Relaxed structures: Ca2Bi2O7

In Ca2Bi2O7, one Bi atom in 8 (site 1 of 2) was replaced by As, Zr or Sb. All runs used one cell of 44 atoms, in which the atoms and the lattice relaxed.

Ca2Bi2O7 (Imma), relaxed in r2SCAN+D3(BJ):
{"group": "Imma", "cell": {"a": 7.632, "b": 10.592, "c": 7.612}, "sites": [["Bi", "4b", 0, 0, 0.5], ["Bi", "4d", 0.25, 0.25, 0.75], ["Ca", "4a", 0, 0, 0], ["Ca", "4c", 0.25, 0.25, 0.25], ["O", "4e", 0, 0.25, 0.8537], ["O", "8h", 0, 0.0975, 0.2637], ["O", "16j", 0.2181, 0.1182, 0.5521]]}

As substituting for Bi (site 1 of 2) in Ca2Bi2O7 (Imma), 1 in 8, relaxed in r2SCAN:
{"group": "P2/m", "cell": {"a": 7.598, "b": 7.564, "c": 10.514, "beta": 90.81}, "sites": [["As", "1b", 0, 0.5, 0], ["Bi", "1d", 0.5, 0, 0], ["Bi", "1f", 0, 0.5, 0.5], ["Bi", "1g", 0.5, 0, 0.5], ["Bi", "4o", 0.2456, 0.254, 0.243], ["Ca", "1a", 0, 0, 0], ["Ca", "1c", 0, 0, 0.5], ["Ca", "1e", 0.5, 0.5, 0], ["Ca", "1h", 0.5, 0.5, 0.5], ["Ca", "4o", 0.2443, 0.2482, 0.7541], ["O", "2m", 0.1425, 0, 0.2159], ["O", "2m", 0.2607, 0, 0.9037], ["O", "2m", 0.265, 0, 0.6029], ["O", "2n", 0.2176, 0.5, 0.9354], ["O", "2n", 0.2357, 0.5, 0.6019], ["O", "2n", 0.3608, 0.5, 0.2596], ["O", "4o", 0.0435, 0.3121, 0.1149], ["O", "4o", 0.0506, 0.2763, 0.3795], ["O", "4o", 0.4354, 0.215, 0.3834], ["O", "4o", 0.4539, 0.2203, 0.1197]]}

As substituting for Bi (site 1 of 2) in Ca2Bi2O7 (Imma), 1 in 8, relaxed in PBEsol:
{"group": "P2/m", "cell": {"a": 7.582, "b": 7.565, "c": 10.511, "beta": 90.79}, "sites": [["As", "1b", 0, 0.5, 0], ["Bi", "1d", 0.5, 0, 0], ["Bi", "1f", 0, 0.5, 0.5], ["Bi", "1g", 0.5, 0, 0.5], ["Bi", "4o", 0.2455, 0.2541, 0.2428], ["Ca", "1a", 0, 0, 0], ["Ca", "1c", 0, 0, 0.5], ["Ca", "1e", 0.5, 0.5, 0], ["Ca", "1h", 0.5, 0.5, 0.5], ["Ca", "4o", 0.2452, 0.2468, 0.7529], ["O", "2m", 0.1412, 0, 0.2134], ["O", "2m", 0.2596, 0, 0.9025], ["O", "2m", 0.2635, 0, 0.6037], ["O", "2n", 0.2194, 0.5, 0.9373], ["O", "2n", 0.2367, 0.5, 0.6027], ["O", "2n", 0.3635, 0.5, 0.2614], ["O", "4o", 0.0395, 0.3112, 0.1159], ["O", "4o", 0.049, 0.2737, 0.3801], ["O", "4o", 0.4381, 0.2169, 0.3833], ["O", "4o", 0.4565, 0.2224, 0.1198]]}

As substituting for Bi (site 1 of 2) in Ca2Bi2O7 (Imma), 1 in 8, relaxed in r2SCAN+D3(BJ):
{"group": "P2/m", "cell": {"a": 7.57, "b": 7.539, "c": 10.478, "beta": 90.76}, "sites": [["As", "1b", 0, 0.5, 0], ["Bi", "1d", 0.5, 0, 0], ["Bi", "1f", 0, 0.5, 0.5], ["Bi", "1g", 0.5, 0, 0.5], ["Bi", "4o", 0.2457, 0.254, 0.243], ["Ca", "1a", 0, 0, 0], ["Ca", "1c", 0, 0, 0.5], ["Ca", "1e", 0.5, 0.5, 0], ["Ca", "1h", 0.5, 0.5, 0.5], ["Ca", "4o", 0.2448, 0.2486, 0.7542], ["O", "2m", 0.1421, 0, 0.2158], ["O", "2m", 0.2604, 0, 0.9035], ["O", "2m", 0.2647, 0, 0.6032], ["O", "2n", 0.2181, 0.5, 0.9348], ["O", "2n", 0.236, 0.5, 0.602], ["O", "2n", 0.3618, 0.5, 0.2595], ["O", "4o", 0.0435, 0.3119, 0.1147], ["O", "4o", 0.0502, 0.276, 0.3795], ["O", "4o", 0.4358, 0.2154, 0.3834], ["O", "4o", 0.4547, 0.2206, 0.1198]]}

Zr substituting for Bi (site 1 of 2) in Ca2Bi2O7 (Imma), 1 in 8, spin-polarized, relaxed in r2SCAN:
{"group": "P2/m", "cell": {"a": 7.627, "b": 7.637, "c": 10.653, "beta": 90.28}, "sites": [["Bi", "1d", 0.5, 0, 0], ["Bi", "1f", 0, 0.5, 0.5], ["Bi", "1g", 0.5, 0, 0.5], ["Bi", "4o", 0.2484, 0.2508, 0.25], ["Ca", "1a", 0, 0, 0], ["Ca", "1c", 0, 0, 0.5], ["Ca", "1e", 0.5, 0.5, 0], ["Ca", "1h", 0.5, 0.5, 0.5], ["Ca", "4o", 0.2535, 0.2499, 0.7491], ["O", "2m", 0.1469, 0, 0.2464], ["O", "2m", 0.2636, 0, 0.9021], ["O", "2m", 0.2641, 0, 0.5974], ["O", "2n", 0.2365, 0.5, 0.5985], ["O", "2n", 0.2422, 0.5, 0.9002], ["O", "2n", 0.3549, 0.5, 0.2574], ["O", "4o", 0.0521, 0.2815, 0.3824], ["O", "4o", 0.0541, 0.2913, 0.1189], ["O", "4o", 0.4455, 0.2188, 0.1175], ["O", "4o", 0.4474, 0.2163, 0.3813], ["Zr", "1b", 0, 0.5, 0]]}

Zr substituting for Bi (site 1 of 2) in Ca2Bi2O7 (Imma), 1 in 8, spin-polarized, relaxed in PBEsol:
{"group": "P2/m", "cell": {"a": 7.612, "b": 7.639, "c": 10.624, "beta": 90.18}, "sites": [["Bi", "1d", 0.5, 0, 0], ["Bi", "1f", 0, 0.5, 0.5], ["Bi", "1g", 0.5, 0, 0.5], ["Bi", "4o", 0.249, 0.2508, 0.2497], ["Ca", "1a", 0, 0, 0], ["Ca", "1c", 0, 0, 0.5], ["Ca", "1e", 0.5, 0.5, 0], ["Ca", "1h", 0.5, 0.5, 0.5], ["Ca", "4o", 0.2496, 0.2531, 0.7521], ["O", "2m", 0.145, 0, 0.2483], ["O", "2m", 0.2619, 0, 0.9024], ["O", "2m", 0.2628, 0, 0.5987], ["O", "2n", 0.2375, 0.5, 0.5994], ["O", "2n", 0.2395, 0.5, 0.9017], ["O", "2n", 0.3579, 0.5, 0.2587], ["O", "4o", 0.049, 0.2803, 0.3818], ["O", "4o", 0.053, 0.2886, 0.1183], ["O", "4o", 0.449, 0.2185, 0.382], ["O", "4o", 0.4497, 0.2205, 0.1179], ["Zr", "1b", 0, 0.5, 0]]}

Zr substituting for Bi (site 1 of 2) in Ca2Bi2O7 (Imma), 1 in 8, spin-polarized, relaxed in r2SCAN+D3(BJ):
{"group": "P2/m", "cell": {"a": 7.595, "b": 7.616, "c": 10.617, "beta": 90.27}, "sites": [["Bi", "1d", 0.5, 0, 0], ["Bi", "1f", 0, 0.5, 0.5], ["Bi", "1g", 0.5, 0, 0.5], ["Bi", "4o", 0.2483, 0.2507, 0.2499], ["Ca", "1a", 0, 0, 0], ["Ca", "1c", 0, 0, 0.5], ["Ca", "1e", 0.5, 0.5, 0], ["Ca", "1h", 0.5, 0.5, 0.5], ["Ca", "4o", 0.2524, 0.25, 0.7494], ["O", "2m", 0.1461, 0, 0.2466], ["O", "2m", 0.2633, 0, 0.9019], ["O", "2m", 0.2638, 0, 0.5978], ["O", "2n", 0.2367, 0.5, 0.599], ["O", "2n", 0.2426, 0.5, 0.9001], ["O", "2n", 0.3553, 0.5, 0.2568], ["O", "4o", 0.0516, 0.2813, 0.3825], ["O", "4o", 0.0528, 0.2907, 0.1192], ["O", "4o", 0.4458, 0.219, 0.1175], ["O", "4o", 0.4475, 0.2168, 0.3815], ["Zr", "1b", 0, 0.5, 0]]}

Sb substituting for Bi (site 1 of 2) in Ca2Bi2O7 (Imma), 1 in 8, relaxed in r2SCAN:
{"group": "P2/m", "cell": {"a": 7.631, "b": 7.608, "c": 10.581, "beta": 90.24}, "sites": [["Bi", "1d", 0.5, 0, 0], ["Bi", "1f", 0, 0.5, 0.5], ["Bi", "1g", 0.5, 0, 0.5], ["Bi", "4o", 0.2489, 0.2513, 0.2473], ["Ca", "1a", 0, 0, 0], ["Ca", "1c", 0, 0, 0.5], ["Ca", "1e", 0.5, 0.5, 0], ["Ca", "1h", 0.5, 0.5, 0.5], ["Ca", "4o", 0.2487, 0.2509, 0.7532], ["O", "2m", 0.1452, 0, 0.2288], ["O", "2m", 0.2626, 0, 0.9034], ["O", "2m", 0.2642, 0, 0.599], ["O", "2n", 0.2287, 0.5, 0.9132], ["O", "2n", 0.2352, 0.5, 0.5986], ["O", "2n", 0.357, 0.5, 0.2568], ["O", "4o", 0.0519, 0.2786, 0.3806], ["O", "4o", 0.0531, 0.2976, 0.1155], ["O", "4o", 0.443, 0.2161, 0.3822], ["O", "4o", 0.4509, 0.2193, 0.119], ["Sb", "1b", 0, 0.5, 0]]}

Sb substituting for Bi (site 1 of 2) in Ca2Bi2O7 (Imma), 1 in 8, relaxed in PBEsol:
{"group": "P2/m", "cell": {"a": 7.614, "b": 7.611, "c": 10.572, "beta": 90.2}, "sites": [["Bi", "1d", 0.5, 0, 0], ["Bi", "1f", 0, 0.5, 0.5], ["Bi", "1g", 0.5, 0, 0.5], ["Bi", "4o", 0.249, 0.2513, 0.2473], ["Ca", "1a", 0, 0, 0], ["Ca", "1c", 0, 0, 0.5], ["Ca", "1e", 0.5, 0.5, 0], ["Ca", "1h", 0.5, 0.5, 0.5], ["Ca", "4o", 0.2488, 0.2505, 0.7531], ["O", "2m", 0.1435, 0, 0.2265], ["O", "2m", 0.2616, 0, 0.9024], ["O", "2m", 0.2628, 0, 0.5996], ["O", "2n", 0.2303, 0.5, 0.9132], ["O", "2n", 0.2361, 0.5, 0.5997], ["O", "2n", 0.3597, 0.5, 0.258], ["O", "4o", 0.0499, 0.2958, 0.1161], ["O", "4o", 0.0502, 0.2762, 0.3811], ["O", "4o", 0.4457, 0.2179, 0.3821], ["O", "4o", 0.4533, 0.2216, 0.1188], ["Sb", "1b", 0, 0.5, 0]]}

Sb substituting for Bi (site 1 of 2) in Ca2Bi2O7 (Imma), 1 in 8, relaxed in r2SCAN+D3(BJ):
{"group": "P2/m", "cell": {"a": 7.601, "b": 7.585, "c": 10.545, "beta": 90.21}, "sites": [["Bi", "1d", 0.5, 0, 0], ["Bi", "1f", 0, 0.5, 0.5], ["Bi", "1g", 0.5, 0, 0.5], ["Bi", "4o", 0.249, 0.2513, 0.2473], ["Ca", "1a", 0, 0, 0], ["Ca", "1c", 0, 0, 0.5], ["Ca", "1e", 0.5, 0.5, 0], ["Ca", "1h", 0.5, 0.5, 0.5], ["Ca", "4o", 0.2489, 0.2509, 0.7531], ["O", "2m", 0.1447, 0, 0.2288], ["O", "2m", 0.2623, 0, 0.9031], ["O", "2m", 0.2639, 0, 0.5993], ["O", "2n", 0.2291, 0.5, 0.9129], ["O", "2n", 0.2355, 0.5, 0.599], ["O", "2n", 0.3577, 0.5, 0.2569], ["O", "4o", 0.0516, 0.2783, 0.3807], ["O", "4o", 0.0527, 0.2972, 0.1155], ["O", "4o", 0.4435, 0.2164, 0.3822], ["O", "4o", 0.4514, 0.2197, 0.1189], ["Sb", "1b", 0, 0.5, 0]]}
